Relaxed structures from a DFT study of randomly placed B atoms on Si sites in MoSi2 (I4/mmm); 12.2 per 100 lattice sites, or 18% of the Si sites

They can include metastable forms, forms that only their symmetry keeps from distorting, and reference structures, such as a clean host or a free molecule. Many lattices were held, and may come from another functional. Learned potentials proposed many of the starting structures, and made any amorphous part.

A periodic cell (23 B, 63 Mo and 103 Si atoms), relaxed in PBEsol with the lattice free:
189
Lattice="-10.9313 4.6771 3.8833 6.2488 9.3558 7.7711 1.5605 7.8036 -11.664" pbc="T T T"
Si 0.011 9.256 -10.296
B 1.507 7.805 -8.98
B -4.676 10.926 -8.938
Mo 0.003 6.26 -7.844
Mo -3.092 9.392 -7.8
Mo -0.006 9.364 -7.79
Mo 3.107 9.366 -7.816
Mo -3.113 12.442 -7.779
Mo -6.248 12.468 -7.785
Mo -0.005 12.466 -7.724
Si -1.573 7.794 -6.572
B -1.56 10.919 -6.635
Si 1.534 7.806 -6.545
Si -4.685 10.918 -6.532
Si 1.56 10.911 -6.501
Si 1.582 14.029 -6.472
Si -7.976 10.93 -6.402
Si -7.841 14.06 -6.436
Si -3.127 6.21 -5.203
Si -0.011 6.232 -5.195
Si -6.237 9.354 -5.189
Si -3.057 9.413 -5.202
Si -0.077 9.414 -5.226
Si 3.107 9.358 -5.176
Si -3.06 12.415 -5.222
Si -0.04 12.431 -5.186
Si -6.263 12.46 -5.198
Si -3.112 15.608 -5.176
Si 3.133 12.48 -5.143
B -6.249 15.594 -5.105
Mo -1.531 4.605 -3.926
Mo 1.508 4.621 -3.878
Mo -4.651 7.796 -3.884
Mo -1.587 7.8 -3.881
Mo 1.54 7.794 -3.882
Mo -7.857 10.915 -3.917
Mo -4.66 10.896 -3.872
Mo 1.579 10.949 -3.863
Mo 4.675 10.955 -3.863
Mo -1.535 14.047 -3.884
Mo 4.655 14.04 -3.864
Mo -4.701 14.05 -3.904
Mo -1.539 17.171 -3.88
Mo -1.566 10.905 -3.846
Mo 1.675 14.049 -3.79
Mo 1.602 17.15 -3.847
Mo 4.668 17.161 -3.849
B 0.014 3.031 -2.828
Si -9.408 9.332 -2.667
B -3.124 9.329 -2.725
B 3.185 12.492 -2.685
Si -6.258 15.6 -2.651
Si -3.04 6.127 -2.571
Si -0.097 6.135 -2.551
Si -6.248 9.341 -2.609
Si 0.011 9.359 -2.588
Si 3.121 9.368 -2.561
Si -6.254 12.466 -2.612
Si -3.105 12.488 -2.597
Si -3.121 15.614 -2.594
Si 0.095 12.567 -2.52
Si 0.104 15.533 -2.536
Si 6.28 15.649 -2.512
B 3.359 15.786 -2.547
Si 3.155 18.752 -2.542
Si 4.614 13.952 -1.43
B 4.561 16.918 -1.393
Si 1.498 4.632 -1.285
Si -4.674 4.654 -1.299
Si -7.833 7.772 -1.309
Si -4.609 7.826 -1.34
Si -1.615 7.85 -1.322
Si -7.842 10.897 -1.3
Si -4.613 10.854 -1.324
Si -1.579 10.873 -1.302
Si 1.605 10.975 -1.3
Si 4.686 11.067 -1.349
Si -4.692 14.043 -1.283
Si 1.623 17.124 -1.327
Si -1.54 17.163 -1.276
Si -1.57 20.285 -1.279
Si 1.523 7.777 -1.223
Si -1.567 14.048 -1.233
B 1.459 14.03 -1.151
Si -4.704 17.158 -1.245
B -1.592 4.732 -1.069
Mo 3.125 15.565 -0.109
Mo -0.01 0.023 -0.005
Mo -3.044 3.158 -0.026
Mo -0.074 3.199 0.009
Mo -0.076 6.129 -0.005
Mo -6.258 6.209 -0.02
Mo -3.078 6.174 0.008
Mo 3.049 6.249 0.038
Mo -6.256 9.347 0
Mo -3.113 9.348 0.023
Mo 0.028 9.337 0.023
Mo -6.258 12.472 0.002
Mo -3.106 12.5 0.027
Mo -0.012 12.518 0.018
Mo 3.103 12.5 -0.042
Mo -3.134 15.608 0.027
Mo 0.002 15.574 0.01
Mo -3.182 18.706 0.032
Mo 0.017 18.739 -0.016
Mo 3.129 9.408 0.087
B -1.588 4.656 1.077
B 4.701 11.013 1.128
B 1.509 4.782 1.194
Si 4.693 14.029 1.231
B -1.563 14.061 1.234
B -4.733 17.167 1.215
Si -7.769 4.632 1.292
Si -4.737 4.595 1.337
Si -7.825 7.776 1.293
Si -4.679 7.769 1.296
Si -1.504 7.776 1.296
Si -7.859 10.902 1.302
Si -4.68 10.928 1.305
Si 1.516 10.967 1.345
Si 1.514 13.97 1.293
Si -4.704 14.056 1.315
Si 1.586 17.146 1.265
Si -1.645 17.235 1.331
Si -1.475 10.995 1.352
B 1.896 8.137 1.51
Si -0.005 3.25 2.495
Si 0.054 6.14 2.497
Si 2.984 6.238 2.509
Si -9.469 6.312 2.545
Si 6.19 12.35 2.497
Si 3.204 12.36 2.503
Si -0.066 15.53 2.534
Si -3.129 15.606 2.539
Si -3.045 3.147 2.586
Si -6.266 6.227 2.615
Si -3.039 6.156 2.56
B 3.024 9.216 2.639
Si 0.047 9.311 2.594
Si -6.273 9.376 2.631
Si -3.097 9.369 2.603
Si -3.074 12.533 2.577
Si -6.274 12.498 2.65
B 0.032 12.457 2.692
B -3.115 18.734 2.661
Mo 1.578 4.655 3.85
Mo 4.701 10.843 3.786
Mo -1.541 14.013 3.823
Mo -4.673 17.169 3.812
Mo -7.875 7.815 3.919
Mo -4.686 7.791 3.891
Mo -1.517 7.807 3.913
Mo 1.57 7.838 3.865
Mo 4.675 7.833 3.864
Mo -4.687 10.939 3.899
Mo -1.504 10.923 3.891
Mo 1.553 10.909 3.865
Mo 1.56 13.999 3.856
Mo -4.729 14.097 3.917
Mo -1.576 17.162 3.861
B 0.022 9.381 5.019
Si 3.125 9.379 5.127
Si -3.114 6.245 5.183
Si 3.11 6.248 5.162
Si -6.323 6.293 5.219
Si -6.344 9.322 5.225
Si -3.104 9.377 5.178
Si -0.049 12.533 5.172
Si 3.173 12.486 5.164
Si -3.119 12.618 5.245
Si -3.104 15.472 5.216
Si -0.033 15.531 5.183
Si -6.227 12.647 5.283
Si -1.485 10.866 6.446
Si 1.518 10.862 6.433
Si 4.775 11.007 6.389
Si -1.465 7.847 6.478
Si 4.659 7.826 6.502
Si 1.53 7.863 6.484
Si -4.693 10.933 6.471
B -4.663 13.996 6.555
B -1.552 13.996 6.577
Mo -3.104 12.505 7.741
Mo 0.008 12.48 7.746
Mo -3.143 15.554 7.731
Mo -6.271 9.356 7.755
Si -4.677 14.016 9.004
Si -4.685 10.923 9.066
Si -1.477 10.98 9.105

A periodic cell (23 B, 63 Mo and 103 Si atoms), relaxed in PBEsol with the lattice free:
189
Lattice="-10.9071 4.6743 3.8798 6.2494 9.3489 7.8063 -1.5782 7.7883 -11.6935" pbc="T T T"
Si -3.191 9.243 -10.371
Si -1.487 7.734 -9.153
Si -7.797 10.878 -9.117
Mo 0.021 9.381 -7.863
Mo -6.201 9.31 -7.815
Mo -3.165 9.312 -7.813
Mo -3.127 12.466 -7.78
B -4.677 7.802 -6.868
B -10.921 10.923 -6.87
Si -1.488 7.88 -6.471
Si -1.526 10.849 -6.473
Si -7.72 10.982 -6.475
Si -4.737 10.986 -6.484
Si -7.748 14.042 -6.454
Si -4.799 14.058 -6.414
Si -9.412 12.406 -5.267
Si 0.054 6.192 -5.232
Si -3.185 6.336 -5.249
Si -6.18 9.313 -5.232
Si -3.208 9.315 -5.239
Si -9.392 9.429 -5.214
Si -3.125 12.508 -5.197
Si -0.027 12.488 -5.192
Si 3.129 15.565 -5.192
B -6.259 12.491 -5.079
B -3.106 15.586 -5.062
B -0.027 15.586 -5.067
B -0.017 9.362 -5.042
B -9.352 15.585 -4.962
B -6.262 15.58 -4.939
Mo -7.754 14.066 -3.962
Mo -1.576 4.687 -3.912
Mo -7.819 7.835 -3.906
Mo -1.552 7.82 -3.921
Mo -10.887 10.914 -3.856
Mo -7.789 10.941 -3.918
Mo -1.558 10.914 -3.918
Mo 1.549 10.914 -3.924
Mo -4.704 10.975 -3.916
Mo 1.537 14.045 -3.93
Mo -4.761 14.104 -3.935
Mo -1.584 14.097 -3.936
Mo -4.735 17.016 -3.885
Mo -7.782 17.055 -3.925
Mo -1.589 17.074 -3.912
Mo -4.688 7.806 -3.846
B -6.334 15.561 -2.819
B -9.364 9.379 -2.744
Si -0.001 9.371 -2.651
Si -0.031 3.105 -2.619
Si -6.204 6.186 -2.563
Si -3.188 6.167 -2.562
Si 0.002 6.234 -2.612
Si -6.247 9.38 -2.597
Si -3.132 9.385 -2.609
Si -6.195 12.532 -2.609
Si -9.385 12.569 -2.591
Si 3.075 12.562 -2.592
Si -9.417 15.529 -2.602
Si 0.059 18.621 -2.571
Si -0.032 12.634 -2.543
Si -3.151 12.674 -2.532
Si -3.216 15.518 -2.521
Si 0.03 15.516 -2.537
Si 2.96 15.593 -2.521
Si -3.265 18.638 -2.523
Si -6.117 18.666 -2.54
Si -10.871 7.847 -1.358
Si -7.676 14.123 -1.379
Si -7.72 17.086 -1.371
Si -1.557 4.669 -1.257
Si -7.834 7.835 -1.307
Si -4.697 7.791 -1.263
Si -1.583 7.785 -1.291
Si 1.57 7.774 -1.301
Si -7.842 10.891 -1.346
Si -1.576 10.938 -1.316
Si 1.544 10.937 -1.318
Si -1.567 17.119 -1.324
Si -4.669 10.947 -1.249
B -4.612 14.031 -1.167
B -1.572 14 -1.187
B 1.563 14.063 -1.184
B -4.631 17.208 -1.176
B -4.69 4.654 -1.147
B 1.578 17.155 -1.078
B -4.663 20.267 -1.067
Mo -3.076 12.552 -0.061
Mo -6.144 15.617 -0.09
Mo -3.129 3.138 -0.007
Mo -0.003 3.108 0
Mo -9.346 6.24 -0.016
Mo -6.279 6.228 0.004
Mo -3.14 6.183 -0.004
Mo 0.002 6.195 0.007
Mo -9.336 9.34 -0.008
Mo 3.133 9.347 -0.041
Mo -3.159 9.373 0.021
Mo -0.003 9.352 -0.007
Mo -9.357 12.504 -0.045
Mo -6.21 12.493 -0.039
Mo 0.006 12.524 -0.043
Mo 3.108 12.508 -0.035
Mo -3.123 15.584 -0.05
Mo 0.034 15.601 -0.041
Mo 3.066 15.627 -0.027
Mo -6.171 18.729 -0.034
Mo -3.154 18.74 -0.023
Mo -6.177 21.773 -0.02
Mo -6.252 9.343 0.055
B -1.553 4.642 1.156
B -7.901 7.782 1.177
Si -7.764 14.049 1.246
Si -4.664 14.007 1.222
Si 1.559 14.04 1.249
Si -4.66 17.167 1.243
Si -7.802 4.64 1.329
Si 1.688 4.559 1.294
Si -4.76 4.73 1.295
Si -1.574 7.773 1.284
Si 1.623 7.818 1.317
Si 1.633 10.842 1.318
Si -7.749 10.884 1.292
Si -1.582 10.92 1.273
Si -1.536 14.056 1.257
Si 4.655 14.057 1.29
Si -1.562 17.174 1.281
Si -4.859 7.729 1.385
B -4.936 10.461 1.525
Si -3.058 3.199 2.544
Si -0.074 3.161 2.544
Si -9.271 6.275 2.53
Si -9.266 9.273 2.523
Si -6.154 12.402 2.535
Si -6.149 18.813 2.531
Si -0.025 6.147 2.551
B -6.144 6.174 2.645
Si -3.069 6.163 2.553
Si 3.142 6.197 2.595
Si -0.012 9.328 2.603
B -6.12 9.436 2.624
Si -3.168 9.363 2.573
Si -3.167 12.407 2.555
Si 0.004 12.451 2.594
Si 3.123 12.469 2.607
Si -6.218 15.615 2.554
Si -3.111 15.593 2.589
Si 0.075 15.669 2.555
B 3.13 9.331 2.747
Mo -7.637 7.767 3.673
Mo -4.725 7.757 3.83
Mo 1.595 4.646 3.872
Mo -7.785 4.663 3.856
Mo -4.695 4.702 3.861
Mo -1.587 7.766 3.88
Mo 1.577 7.784 3.851
Mo -4.704 10.842 3.865
Mo -7.747 10.854 3.854
Mo -1.561 10.879 3.9
Mo 1.577 10.87 3.881
Mo 4.659 10.878 3.886
Mo -4.671 14.02 3.882
Mo -1.549 14.025 3.883
Mo 1.558 14.03 3.877
Mo -4.656 17.176 3.895
Si -9.224 6.332 5.171
Si 3.076 6.275 5.224
Si -6.228 9.194 5.229
Si 3.071 9.276 5.195
Si -3.112 12.435 5.177
Si -6.284 12.499 5.201
Si 0.063 12.497 5.222
Si 3.061 12.514 5.237
Si -6.282 15.539 5.206
Si -3.102 15.592 5.178
Si -0.009 6.353 5.254
Si -3.141 9.16 5.28
Si -0.006 9.19 5.265
Si -1.548 10.846 6.502
Si -4.681 10.855 6.492
Si 1.549 10.865 6.503
Si 4.674 10.876 6.502
Si -4.674 14.013 6.493
Si -1.547 14.003 6.505
Mo 3.1 9.31 7.756
Mo -3.099 12.425 7.764
Mo -6.234 12.456 7.766
Mo 0.033 12.456 7.783
Si -4.582 13.95 9.119

A periodic cell (23 B, 63 Mo and 103 Si atoms), relaxed in PBEsol with the lattice free:
189
Lattice="-4.7026 -4.7035 11.6781 -9.386 9.3763 -0.0047 -6.2383 -9.3533 -7.7502" pbc="T T T"
Mo -15.617 0.02 -7.731
Si -10.943 -4.682 -6.494
Si -14.057 -1.536 -6.487
Si -7.753 -7.745 -6.434
Si -9.434 -6.304 -5.201
Si -12.495 -3.109 -5.175
Si -9.359 -3.117 -5.168
Si -15.619 0.041 -5.164
Si -12.481 0.068 -5.153
B -6.236 -6.231 -5.046
Mo -7.797 -7.784 -3.887
Mo -10.94 -4.679 -3.877
Mo -7.786 -4.692 -3.886
Mo -4.629 -4.708 -3.896
Mo -14.055 -1.532 -3.868
Mo -10.92 -1.516 -3.865
Mo -7.813 -1.518 -3.869
Mo -14.029 1.653 -3.878
Mo -10.933 1.664 -3.832
B -12.504 3.16 -2.809
Si -9.439 -9.319 -2.569
Si -6.252 -6.228 -2.627
Si -15.645 -3.123 -2.574
Si -12.485 -3.098 -2.578
Si -9.357 -3.108 -2.579
Si -6.239 -3.102 -2.568
Si -3.102 -3.121 -2.628
Si -15.624 0.033 -2.587
B -9.329 0.077 -2.614
Si -6.323 0.102 -2.554
Si -12.455 -6.328 -2.541
Si -9.447 -6.311 -2.549
Si -12.395 0.133 -2.531
Si -9.335 3.062 -2.505
Si -11.015 4.581 -1.359
Si -7.807 -7.79 -1.267
Si -14.053 -4.699 -1.271
Si -10.928 -4.664 -1.253
Si -4.624 -4.733 -1.311
Si -17.228 -1.557 -1.279
Si -14.044 -1.526 -1.275
Si -10.861 -1.466 -1.318
Si -7.849 -1.477 -1.29
Si -1.489 -1.507 -1.33
Si -4.697 1.581 -1.261
Si -14.002 1.655 -1.324
Si -7.797 -4.665 -1.245
Si -4.698 -1.544 -1.247
B -10.91 1.565 -1.235
B -7.868 1.571 -1.238
B -7.857 4.646 -1.179
B -10.943 -7.789 -1.149
Mo -9.347 0.07 -0.079
Mo -9.401 -9.35 0.003
Mo -12.492 -6.266 0.005
Mo -9.389 -6.241 -0.005
Mo -6.246 -6.221 0.027
Mo -15.649 -3.133 0.01
Mo -12.487 -3.111 0.023
Mo -9.333 -3.065 0.041
Mo -3.142 -3.103 0.007
Mo -15.636 0.023 0.016
Mo -12.472 0.036 0.005
Mo -6.243 0.018 0.007
Mo -3.161 0.009 0.014
Mo -12.478 3.109 -0.005
Mo -9.368 3.098 -0.044
Mo -6.288 3.1 -0.023
Mo -3.142 3.105 0.002
Mo -9.375 6.216 -0.038
Mo -6.264 -3.025 0.084
B -7.798 -1.473 1.158
B -4.678 -1.503 1.174
Si -7.802 1.539 1.24
B -4.667 1.546 1.175
Si -7.819 4.666 1.233
Si -10.942 -10.923 1.316
Si -14.046 -7.804 1.309
Si -10.887 -7.743 1.317
Si -17.234 -4.697 1.291
Si -14.059 -4.687 1.313
Si -4.788 -4.578 1.347
Si -17.215 -1.552 1.311
Si -14.07 -1.55 1.31
Si -10.868 -1.585 1.322
Si -1.575 -1.546 1.282
Si -10.908 1.541 1.272
Si -14.076 1.576 1.294
Si -10.953 4.696 1.26
Si -7.889 -7.707 1.362
Si -10.762 -4.666 1.399
Si -7.84 -4.501 1.435
Si -6.233 -0.189 2.451
Si -9.268 -0.105 2.534
Si -3.288 -0.02 2.501
Si -6.221 3.031 2.544
Si -12.513 3.134 2.522
Si -12.49 -9.363 2.636
Si -9.37 -9.346 2.646
Si -15.697 -6.288 2.591
Si -12.481 -6.223 2.622
Si -6.273 -6.229 2.629
Si -18.817 -3.173 2.6
Si -15.648 -3.126 2.638
Si -12.485 -3.117 2.63
Si -3.198 -3.067 2.553
Si -15.641 0.035 2.635
Si -12.485 -0.005 2.632
Si -9.374 3.087 2.591
Si -9.379 6.247 2.586
B -9.368 -3.183 2.721
B -6.247 -3.224 2.691
B -9.382 -6.235 2.779
Mo -7.811 -1.65 3.808
Mo -10.927 -10.924 3.915
Mo -14.076 -7.809 3.908
Mo -10.912 -7.781 3.912
Mo -7.799 -7.779 3.923
Mo -17.209 -4.678 3.907
Mo -14.076 -4.669 3.914
Mo -10.897 -4.672 3.892
Mo -7.83 -4.68 3.881
Mo -4.689 -4.715 3.871
Mo -4.741 -1.619 3.854
Mo -1.591 -1.578 3.885
Mo -17.194 -1.54 3.888
Mo -14.078 -1.535 3.907
Mo -10.89 -1.535 3.903
Mo -10.941 1.529 3.896
Mo -7.851 1.493 3.889
Mo -4.721 1.528 3.852
Mo -10.983 4.643 3.896
Mo -7.822 4.661 3.882
Mo -14.007 1.605 3.975
B -12.474 3.13 4.622
B -9.301 -0.105 4.941
Si -9.369 -3.132 5.148
Si -9.312 -6.298 5.21
Si -15.643 -6.227 5.195
Si -12.503 -6.23 5.207
Si -6.21 -3.217 5.188
Si -3.218 -3.209 5.209
Si -6.216 0.009 5.17
Si -9.376 3.099 5.175
Si -12.438 -9.443 5.25
Si -9.263 -9.415 5.31
Si -6.097 -6.278 5.327
Si -18.741 -2.955 5.295
Si -12.567 -3.037 5.25
Si -15.648 -2.92 5.329
Si -12.696 -0.017 5.333
Si -15.652 0.056 5.326
Si -7.902 -1.49 6.405
Si -7.929 1.445 6.43
Si -10.924 -7.826 6.509
Si -10.943 -4.67 6.512
Si -7.814 -4.705 6.494
Si -4.724 -1.582 6.469
Si -10.893 -1.456 6.454
Si -11.046 4.576 6.452
B -7.84 -7.874 6.624
Si -14.098 -4.649 6.562
B -14.098 -1.563 6.647
B -14.224 1.443 6.656
B -4.776 -4.688 6.787
B -17.199 -1.564 6.782
B -11.008 1.528 7.36
Mo -6.257 -0.003 7.748
Mo -9.347 -6.282 7.783
Mo -6.2 -6.279 7.778
Mo -6.235 -3.182 7.788
Mo -3.202 -3.213 7.768
Mo -12.565 -3.097 7.804
Mo -9.393 -3.112 7.781
Mo -15.67 -0.04 7.761
Mo -12.533 0.043 7.803
Mo -9.449 0.018 7.827
Mo -12.612 3.043 7.754
Mo -9.459 3.054 7.77
B -4.733 -4.707 8.802
Si -7.84 -4.694 9.08
Si -7.837 -1.574 9.073
Si -14.099 1.441 9.093
B -10.9 1.529 9.138
Si -11.126 -1.575 9.166
Si -9.463 0 10.336
Si -12.558 3.106 10.285
Si -6.198 -3.2 10.352
Mo -11.008 1.516 11.599

A periodic cell (63 Mo and 126 Si atoms), relaxed in PBEsol with the lattice free:
189
Lattice="-11.1653 4.7867 3.9089 6.3814 9.5753 7.8189 1.5952 7.9803 -11.7294" pbc="T T T"
Si 1.595 7.98 -9.11
Si -4.785 11.172 -9.111
Si -1.595 11.172 -9.111
Si 1.596 11.172 -9.111
Mo 0 6.384 -7.82
Mo -3.19 9.575 -7.82
Mo 0 9.576 -7.82
Mo 3.19 9.576 -7.82
Si -1.595 7.98 -6.529
Si 1.595 7.98 -6.529
Si -7.975 11.171 -6.529
Si -4.785 11.172 -6.529
Si -1.594 11.172 -6.529
Si 1.596 11.172 -6.529
Si -3.19 6.384 -5.201
Si 0 6.384 -5.201
Si -6.38 9.576 -5.201
Si -3.19 9.576 -5.201
Si 0 9.576 -5.201
Si 3.19 9.576 -5.201
Si -6.38 12.768 -5.202
Si -3.19 12.768 -5.201
Si 0.001 12.768 -5.201
Si 3.191 12.768 -5.201
Si -6.38 15.959 -5.202
Si -3.189 15.959 -5.201
Si 0.001 15.96 -5.201
Si 3.191 15.96 -5.201
Si 6.382 15.96 -5.201
Mo -1.595 4.787 -3.91
Mo 1.595 4.788 -3.91
Mo -4.785 7.979 -3.911
Mo -1.595 7.979 -3.911
Mo 1.595 7.98 -3.911
Mo -7.975 11.171 -3.911
Mo -4.785 11.171 -3.911
Mo -1.595 11.171 -3.911
Mo 1.596 11.171 -3.911
Mo 4.786 11.171 -3.911
Mo -4.785 14.363 -3.911
Mo -1.594 14.363 -3.911
Mo 1.596 14.363 -3.911
Mo 4.786 14.363 -3.911
Si 0 3.192 -2.619
Si -3.19 6.384 -2.619
Si 0 6.384 -2.619
Si -9.57 9.575 -2.62
Si -6.38 9.575 -2.62
Si -3.19 9.576 -2.62
Si 0.001 9.576 -2.619
Si 3.191 9.576 -2.619
Si -6.38 12.767 -2.62
Si -3.189 12.768 -2.62
Si 0.001 12.767 -2.619
Si 3.191 12.768 -2.619
Si -6.38 15.959 -2.62
Si -3.189 15.959 -2.62
Si 0.001 15.959 -2.62
Si 3.192 15.959 -2.619
Si 6.382 15.96 -2.619
Si -4.785 4.788 -1.291
Si -1.595 4.788 -1.291
Si 1.595 4.788 -1.291
Si -7.975 7.979 -1.292
Si -4.785 7.98 -1.291
Si -1.595 7.98 -1.291
Si 1.595 7.98 -1.291
Si -7.975 11.171 -1.292
Si -4.785 11.171 -1.292
Si -1.595 11.172 -1.291
Si 1.596 11.172 -1.291
Si 4.786 11.172 -1.291
Si -4.785 14.363 -1.292
Si -1.594 14.363 -1.292
Si 1.596 14.363 -1.291
Si 4.786 14.363 -1.291
Si -4.784 17.555 -1.292
Si -1.594 17.555 -1.292
Si 1.596 17.555 -1.292
Si 4.787 17.555 -1.292
Si -1.594 20.747 -1.292
Mo 0 0 0
Mo -3.19 3.191 -0.001
Mo 0 3.191 -0.001
Mo -6.38 6.383 -0.001
Mo -3.19 6.383 -0.001
Mo 0 6.383 -0.001
Mo 3.19 6.383 -0.001
Mo -6.38 9.575 -0.001
Mo -3.19 9.575 -0.001
Mo 0 9.575 -0.001
Mo 3.191 9.575 -0.001
Mo -6.38 12.766 -0.002
Mo -3.19 12.767 -0.001
Mo 0.001 12.767 -0.001
Mo 3.191 12.767 -0.001
Mo 6.381 12.767 -0.001
Mo -3.189 15.958 -0.002
Mo 0.001 15.958 -0.001
Mo 3.191 15.959 -0.001
Mo -3.189 19.15 -0.002
Mo 0.001 19.15 -0.002
Si -1.595 1.596 1.291
Si -7.975 4.787 1.29
Si -4.785 4.787 1.291
Si -1.595 4.788 1.291
Si 1.596 4.788 1.291
Si -7.975 7.979 1.29
Si -4.785 7.98 1.29
Si -1.595 7.98 1.29
Si 1.596 7.98 1.291
Si -7.975 11.171 1.29
Si -4.785 11.171 1.29
Si -1.594 11.171 1.29
Si 1.596 11.171 1.29
Si 4.786 11.172 1.29
Si -4.784 14.363 1.29
Si -1.594 14.363 1.29
Si 1.596 14.363 1.29
Si 4.787 14.363 1.29
Si -4.784 17.555 1.29
Si -1.594 17.555 1.29
Si 1.597 17.555 1.29
Si -9.57 6.383 2.618
Si -6.38 6.383 2.618
Si -3.19 6.384 2.618
Si 0.001 6.384 2.619
Si 3.191 6.384 2.619
Si -6.38 9.575 2.618
Si -3.19 9.575 2.618
Si 0.001 9.575 2.618
Si 3.191 9.576 2.618
Si -6.38 12.767 2.618
Si -3.189 12.767 2.618
Si 0.001 12.767 2.618
Si 3.191 12.767 2.618
Si 6.382 12.767 2.619
Si -3.189 15.959 2.618
Si 0.001 15.959 2.618
Si -3.189 19.151 2.618
Mo -7.975 4.787 3.909
Mo -4.785 4.787 3.909
Mo -1.595 4.787 3.909
Mo 1.595 4.787 3.909
Mo -7.975 7.978 3.908
Mo -4.785 7.979 3.909
Mo -1.595 7.979 3.909
Mo 1.596 7.979 3.909
Mo 4.786 7.979 3.909
Mo -4.785 11.17 3.908
Mo -1.594 11.17 3.909
Mo 1.596 11.171 3.909
Mo 4.786 11.171 3.909
Mo -4.784 14.362 3.908
Mo -1.594 14.362 3.908
Mo 1.596 14.362 3.909
Mo -1.594 17.554 3.908
Si -9.57 6.383 5.2
Si -6.38 6.383 5.2
Si -3.19 6.383 5.2
Si 0.001 6.384 5.2
Si 3.191 6.384 5.2
Si -6.38 9.575 5.2
Si -3.189 9.575 5.2
Si 0.001 9.575 5.2
Si 3.191 9.575 5.2
Si -6.379 12.767 5.199
Si -3.189 12.767 5.2
Si 0.001 12.767 5.2
Si 3.191 12.767 5.2
Si -3.189 15.958 5.199
Si 0.001 15.959 5.199
Si -4.784 11.171 6.528
Si -1.594 11.171 6.528
Si 1.596 11.171 6.528
Si 4.786 11.171 6.528
Si -4.784 14.362 6.528
Si -1.594 14.363 6.528
Mo -6.38 9.574 7.818
Mo -3.189 9.574 7.818
Mo 0.001 9.574 7.818
Mo 3.191 9.575 7.818
Mo -3.189 12.766 7.818
Mo 0.001 12.766 7.818
Mo -3.189 15.958 7.818
Si -4.784 11.17 9.109
Si -1.594 11.171 9.109
Si 1.597 11.171 9.11
Si -4.784 14.362 9.109
